Relaxed point defects in ThSiO4 (I41/a)

Each is one defect in a periodic cell, named by the atoms that it adds and removes. Nearby atoms may have rearranged, and its site needn't be the most stable one. Unless it was free, the lattice is the bulk crystal's, which may come from another functional.

One interstitial Cu atom (CuO40Si10Th10, charge +1), loosely relaxed in r2SCAN:
61
Lattice="7.5026 2.5009 -5.7788 -2.5009 7.5026 -5.7788 7.5026 2.5009 5.7788" pbc="T T T"
O 5.623 10 -9.277
O 6.834 7.49 -8.118
O 8.161 10.001 -8.117
Si 7.499 6.25 -7.261
Th 4.976 8.736 -7.266
O 6.257 5.599 -6.398
O 8.744 6.886 -6.386
O 3.75 6.902 -6.296
O 6.266 3.132 -5.26
O 8.72 4.348 -5.263
O 6.217 8.093 -5.257
O 8.68 9.443 -5.253
O 3.742 4.375 -5.214
O 1.248 8.118 -5.214
O 3.735 9.408 -5.25
Si 7.494 3.739 -4.358
Si 2.474 3.753 -4.369
Th 10.013 6.027 -4.43
Th 5.018 6.225 -4.352
Si 2.52 8.735 -4.368
Si 7.439 8.738 -4.4
Th 9.987 11.438 -4.428
Th -0.021 6.265 -4.343
Cu 10.024 8.721 -3.831
O 11.847 9.975 -3.556
O 3.113 2.502 -3.502
O 1.827 4.984 -3.498
O 6.872 4.986 -3.5
O 3.165 7.499 -3.501
O 8.153 7.511 -3.548
O 6.834 9.967 -3.498
O 5.648 2.533 -2.379
O 9.347 4.945 -2.38
O 0.638 2.504 -2.35
O 4.333 4.979 -2.346
O 5.66 7.492 -2.339
O 10.601 7.502 -2.227
O 9.388 9.986 -2.244
Th 2.47 1.205 -1.512
Si 4.996 3.749 -1.483
Si 10.003 3.734 -1.481
Th 2.494 6.243 -1.501
Th 7.523 6.248 -1.486
Th 12.525 6.272 -1.515
Si 4.996 8.734 -1.484
Si 9.994 8.749 -1.306
O 3.76 3.063 -0.638
O 8.759 3.083 -0.621
O 6.236 4.406 -0.623
O 11.235 4.421 -0.633
O 3.749 8.099 -0.612
O 6.232 9.387 -0.615
O 8.735 8.098 -0.518
O 3.825 5.552 0.508
O 8.765 5.58 0.524
O 6.29 6.897 0.522
Th 7.493 3.746 1.397
Si 5.066 6.249 1.371
O 4.381 2.479 2.281
O 5.653 5.016 2.274
O 6.857 2.477 3.427

One interstitial Cu atom (CuO40Si10Th10, charge +3, atomic moments summing to 1.9 μB), loosely relaxed in r2SCAN:
61
Lattice="7.5026 2.5009 -5.7788 -2.5009 7.5026 -5.7788 7.5026 2.5009 5.7788" pbc="T T T"
O 5.629 10.033 -9.231
O 8.209 10.007 -8.232
O 6.882 7.526 -8.064
Si 7.534 6.278 -7.204
Th 5.031 8.694 -7.155
O 6.274 5.63 -6.357
O 3.733 6.877 -6.358
O 8.746 6.987 -6.32
O 6.289 3.148 -5.193
O 3.749 4.398 -5.193
O 8.759 4.437 -5.204
O 1.249 8.069 -5.204
O 6.259 8.109 -5.192
O 3.719 9.358 -5.193
O 8.626 9.588 -5.133
Th -0.033 6.231 -4.35
Th 10.039 6.276 -4.351
Si 2.539 3.794 -4.296
Si 7.531 3.803 -4.321
Th 5.004 6.254 -4.336
Si 2.476 8.703 -4.321
Si 7.469 8.715 -4.295
Th 10.32 11.264 -4.249
O 3.239 2.428 -3.58
O 6.768 10.08 -3.579
O 6.841 5.022 -3.454
O 3.167 7.485 -3.454
O 1.833 4.961 -3.446
O 8.174 7.547 -3.445
O 11.965 9.989 -3.416
O 9.301 5 -2.453
O 0.678 2.544 -2.308
O 5.663 2.489 -2.289
O 4.334 4.964 -2.328
O 5.673 7.542 -2.327
O 10.627 7.481 -2.285
O 9.329 9.963 -2.308
Si 10.005 3.752 -1.73
Si 4.999 3.737 -1.452
Th 7.486 6.246 -1.478
Th 2.522 6.26 -1.478
Si 5.008 8.769 -1.452
Th 2.502 1.252 -1.381
Th 12.481 6.312 -1.378
Si 9.976 8.729 -1.426
O 8.864 3.125 -0.668
O 11.147 4.38 -0.668
O 3.749 3.109 -0.59
O 6.224 4.382 -0.568
O 3.782 8.125 -0.568
O 6.258 9.398 -0.59
O 8.763 8.021 -0.541
O 8.884 5.422 0.643
O 3.712 5.702 0.594
O 6.295 6.805 0.594
Cu 10.004 3.754 0.778
Si 5.003 6.253 1.438
Th 7.19 3.743 1.53
O 4.377 2.473 2.326
O 5.544 5.019 2.363
O 6.845 2.514 3.489

One interstitial Cu atom (CuO40Si10Th10, charge -1), loosely relaxed in r2SCAN:
61
Lattice="7.5026 2.5009 -5.7788 -2.5009 7.5026 -5.7788 7.5026 2.5009 5.7788" pbc="T T T"
O 5.642 10.026 -9.285
O 8.178 10.022 -8.174
O 6.847 7.49 -8.123
Si 7.514 6.249 -7.283
Th 5.051 8.755 -7.212
O 8.794 6.87 -6.488
O 6.284 5.645 -6.365
O 3.752 6.912 -6.383
O 6.226 3.165 -5.19
O 8.743 4.45 -5.227
O 3.734 4.482 -5.229
O 1.256 8.075 -5.246
O 6.259 8.244 -5.193
O 3.703 9.39 -5.247
O 9.039 9.065 -5.124
Si 7.516 3.771 -4.371
Th -0.004 6.266 -4.366
Th 9.903 6.451 -4.422
Si 2.451 8.774 -4.372
Si 2.541 3.846 -4.296
Th 5.086 6.304 -4.324
Th 10.168 11.209 -4.34
Si 7.472 8.958 -4.21
O 6.882 4.994 -3.467
O 1.845 5.066 -3.478
O 3.182 7.57 -3.508
O 11.91 9.961 -3.497
O 3.274 2.677 -3.406
O 8.023 7.539 -3.417
O 6.331 9.497 -2.861
O 0.627 2.478 -2.356
O 4.345 4.929 -2.37
O 9.428 5.088 -2.413
O 10.633 7.577 -2.367
O 5.701 2.475 -2.295
O 9.335 10.002 -2.308
O 5.554 7.285 -2.157
Si 9.993 3.777 -1.627
Si 5.144 8.821 -1.583
Th 2.486 1.263 -1.483
Si 4.992 3.718 -1.466
Th 2.624 6.338 -1.465
Th 7.528 6.184 -1.426
Th 12.414 6.283 -1.428
Si 9.993 8.773 -1.441
O 8.668 3.218 -0.83
O 3.759 3.069 -0.597
O 11.2 4.322 -0.614
O 6.209 4.383 -0.571
O 8.771 8.076 -0.59
O 3.835 8.167 -0.591
O 6.197 9.433 -0.444
O 3.938 5.562 0.497
O 8.875 5.54 0.627
O 6.367 6.842 0.622
Cu 9.964 3.668 1.034
Si 5.087 6.229 1.429
Th 7.351 3.643 1.532
O 4.315 2.542 2.225
O 5.667 5.022 2.376
O 6.64 2.524 3.545

One interstitial Cu atom (CuO40Si10Th10, charge -3), loosely relaxed in r2SCAN:
61
Lattice="7.5026 2.5009 -5.7788 -2.5009 7.5026 -5.7788 7.5026 2.5009 5.7788" pbc="T T T"
O 5.699 9.976 -9.249
O 8.292 10.099 -8.302
O 6.921 7.553 -8.121
Si 7.619 6.332 -7.28
Th 5.04 8.712 -7.244
O 6.372 5.713 -6.396
O 3.824 6.866 -6.432
O 8.836 7.032 -6.446
Cu 8.705 9.13 -5.533
O 3.675 9.509 -5.413
O 3.783 4.414 -5.348
O 1.259 8.136 -5.316
O 6.264 3.186 -5.246
O 8.736 4.466 -5.214
O 5.947 8.23 -4.843
Si 2.506 8.82 -4.509
Th 10.043 11.169 -4.455
Si 2.599 3.733 -4.421
Si 7.558 3.691 -4.356
Th 5.152 6.118 -4.386
Th 0.099 6.272 -4.351
Th 9.984 6.324 -4.445
Si 7.31 8.712 -3.924
O 6.911 10.5 -3.78
O 3.233 7.596 -3.725
O 1.939 4.978 -3.575
O 7.92 7.019 -3.615
O 3.325 2.566 -3.549
O 11.914 9.969 -3.503
O 6.84 4.785 -3.385
O 4.4 4.728 -2.479
O 0.729 2.59 -2.357
O 9.411 4.967 -2.401
O 10.644 7.499 -2.394
O 5.736 2.366 -2.324
O 6.902 8.758 -2.28
O 9.392 9.966 -2.315
O 5.305 7.102 -2.086
Th 2.956 6.383 -1.738
Th 2.459 1.146 -1.564
Si 10.103 3.725 -1.564
Si 5.051 3.608 -1.509
Th 7.567 6.224 -1.511
Th 12.616 6.184 -1.51
Si 5.265 8.734 -1.495
Si 10.06 8.729 -1.47
O 3.767 3.036 -0.652
O 8.86 3.03 -0.734
O 6.249 4.391 -0.674
O 11.279 4.488 -0.699
O 8.864 8.075 -0.563
O 3.849 8.312 -0.638
O 6.138 9.496 -0.264
O 3.908 5.605 0.491
O 8.863 5.552 0.508
O 6.367 6.86 0.597
Th 7.518 3.775 1.331
Si 5.086 6.253 1.417
O 4.437 2.542 2.212
O 5.701 5.039 2.338
O 7.074 2.5 3.394

One interstitial Cu atom (CuO40Si10Th10, charge -2, atomic moments summing to 0.7 μB), loosely relaxed in r2SCAN:
61
Lattice="7.5026 2.5009 -5.7788 -2.5009 7.5026 -5.7788 7.5026 2.5009 5.7788" pbc="T T T"
O 5.722 10.024 -9.228
O 8.301 10.042 -8.201
O 6.904 7.541 -8.132
Si 7.611 6.325 -7.29
Th 5.04 8.729 -7.257
O 6.364 5.689 -6.418
O 3.807 6.891 -6.442
O 8.817 7.05 -6.445
Cu 8.591 9.073 -5.625
O 3.771 4.403 -5.363
O 3.697 9.492 -5.392
O 1.26 8.139 -5.298
O 6.25 3.19 -5.207
O 8.746 4.47 -5.243
O 5.997 8.192 -4.841
Si 2.533 8.786 -4.496
Si 2.588 3.735 -4.423
Si 7.568 3.714 -4.363
Th 5.136 6.108 -4.44
Th 10.035 6.289 -4.437
Th 10.014 11.185 -4.42
Th 0.097 6.271 -4.343
Si 7.3 8.749 -3.899
O 6.923 10.481 -3.78
O 3.234 7.541 -3.714
O 1.945 4.983 -3.566
O 8.089 7.172 -3.582
O 3.313 2.569 -3.542
O 11.912 9.992 -3.518
O 6.889 4.883 -3.434
O 4.411 4.747 -2.522
O 0.741 2.591 -2.364
O 9.429 4.971 -2.404
O 10.696 7.487 -2.382
O 9.376 9.926 -2.369
O 5.726 2.373 -2.347
O 6.874 8.756 -2.263
O 5.283 7.098 -2.079
Th 2.973 6.346 -1.7
Si 10.079 3.729 -1.552
Th 2.443 1.135 -1.546
Si 5.049 3.621 -1.534
Th 12.616 6.153 -1.511
Th 7.563 6.257 -1.519
Si 5.241 8.731 -1.483
Si 10.065 8.716 -1.488
O 8.837 3.041 -0.716
O 3.768 3.054 -0.673
O 6.25 4.391 -0.7
O 11.265 4.433 -0.652
O 8.864 8.082 -0.572
O 3.802 8.311 -0.642
O 6.111 9.483 -0.243
O 3.899 5.624 0.489
O 8.851 5.562 0.503
O 6.372 6.858 0.597
Th 7.511 3.793 1.324
Si 5.087 6.262 1.421
O 4.457 2.498 2.237
O 5.694 5.029 2.324
O 7.073 2.505 3.403

One interstitial Cu atom (CuO40Si10Th10, atomic moments summing to 0.8 μB), loosely relaxed in r2SCAN:
61
Lattice="7.5026 2.5009 -5.7788 -2.5009 7.5026 -5.7788 7.5026 2.5009 5.7788" pbc="T T T"
O 5.635 10 -9.298
O 8.168 9.999 -8.175
O 6.867 7.496 -8.089
Si 7.517 6.261 -7.219
Th 5.03 8.746 -7.185
O 3.752 6.884 -6.36
O 8.752 6.946 -6.367
O 6.274 5.626 -6.347
O 6.265 3.144 -5.225
O 3.745 4.436 -5.218
O 8.737 4.43 -5.226
O 1.239 8.091 -5.196
O 6.27 8.125 -5.183
O 3.718 9.343 -5.238
O 8.707 9.436 -5.118
Si 7.516 3.771 -4.352
Th -0.015 6.217 -4.365
Th 10.033 6.244 -4.374
Si 2.509 3.829 -4.324
Th 5.016 6.266 -4.324
Si 2.487 8.725 -4.345
Si 7.508 8.677 -4.255
Th 10.192 11.282 -4.291
O 3.226 2.607 -3.461
O 6.836 4.971 -3.459
O 1.871 5.052 -3.452
O 8.17 7.408 -3.482
O 3.17 7.521 -3.458
O 11.897 9.987 -3.452
O 6.825 9.768 -3.238
O 9.382 5.007 -2.423
O 0.654 2.518 -2.304
O 5.69 2.53 -2.313
O 4.325 4.992 -2.318
O 5.656 7.477 -2.275
O 10.645 7.519 -2.321
O 9.412 10.035 -2.326
Si 10.012 3.754 -1.604
Th 2.487 1.216 -1.463
Si 4.983 3.749 -1.464
Th 2.5 6.282 -1.451
Si 10.01 8.769 -1.459
Th 7.529 6.199 -1.423
Th 12.484 6.284 -1.429
Si 5.019 8.747 -1.443
O 8.731 3.16 -0.749
O 11.243 4.367 -0.674
O 3.753 3.079 -0.609
O 6.184 4.403 -0.559
O 8.733 8.152 -0.633
O 3.791 8.095 -0.55
O 6.211 9.412 -0.535
O 3.751 5.623 0.574
O 8.771 5.719 0.569
O 6.237 6.875 0.57
Cu 9.986 3.705 0.994
Si 4.998 6.252 1.433
Th 7.327 3.722 1.487
O 4.39 2.501 2.28
O 5.616 5.043 2.347
O 6.819 2.479 3.504

One interstitial Cu atom (CuO40Si10Th10, charge +2, atomic moments summing to 1 μB), loosely relaxed in r2SCAN:
61
Lattice="7.5026 2.5009 -5.7788 -2.5009 7.5026 -5.7788 7.5026 2.5009 5.7788" pbc="T T T"
O 8.133 10.021 -8.209
O 6.855 7.518 -8.061
Si 7.501 6.27 -7.198
Th 4.891 8.526 -7.121
O 8.748 6.969 -6.354
O 6.246 5.626 -6.332
O 3.647 6.796 -6.288
O 8.759 4.521 -5.257
O 6.381 3.086 -5.187
O 1.211 8.057 -5.188
O 6.207 8.078 -5.173
O 3.695 9.321 -5.198
O 8.573 9.509 -5.249
O 3.762 4.376 -5.131
Si 7.524 3.908 -4.414
Th 0.034 6.144 -4.376
Th 10.061 6.321 -4.365
Th 4.941 6.231 -4.289
Si 2.437 8.717 -4.318
Si 7.432 8.722 -4.314
Th 10.181 11.309 -4.279
Si 2.558 3.705 -4.248
O 6.791 10.097 -3.617
O 1.818 4.936 -3.481
O 6.84 5.054 -3.479
O 8.179 7.571 -3.456
O 12.002 10.077 -3.506
O 3.253 2.519 -3.353
O 8.317 2.798 -3.395
O 3.108 7.501 -3.429
O 9.335 5.023 -2.391
O 0.626 2.531 -2.313
O 5.748 2.542 -2.288
O 4.331 5.01 -2.283
O 10.621 7.483 -2.3
O 5.708 7.553 -2.334
O 9.36 9.972 -2.285
Si 9.338 3.434 -2.197
Th 7.473 6.227 -1.475
Th 2.488 1.281 -1.437
Si 4.995 3.749 -1.447
Th 12.439 6.215 -1.373
Th 2.456 6.331 -1.444
Si 9.937 8.689 -1.44
Si 5.032 8.754 -1.428
O 8.547 3.022 -0.828
O 3.776 3.085 -0.572
O 8.731 7.994 -0.562
O 6.274 9.403 -0.559
O 6.179 4.429 -0.532
O 3.866 8.042 -0.541
O 11.553 4.426 -0.41
Cu 10.034 3.673 0.396
O 8.954 5.347 0.608
O 3.701 5.707 0.604
O 6.325 6.805 0.576
Si 5.011 6.273 1.414
Th 7.23 3.732 1.524
O 4.378 2.519 2.28
O 5.557 5.041 2.336
O 6.855 2.482 3.499
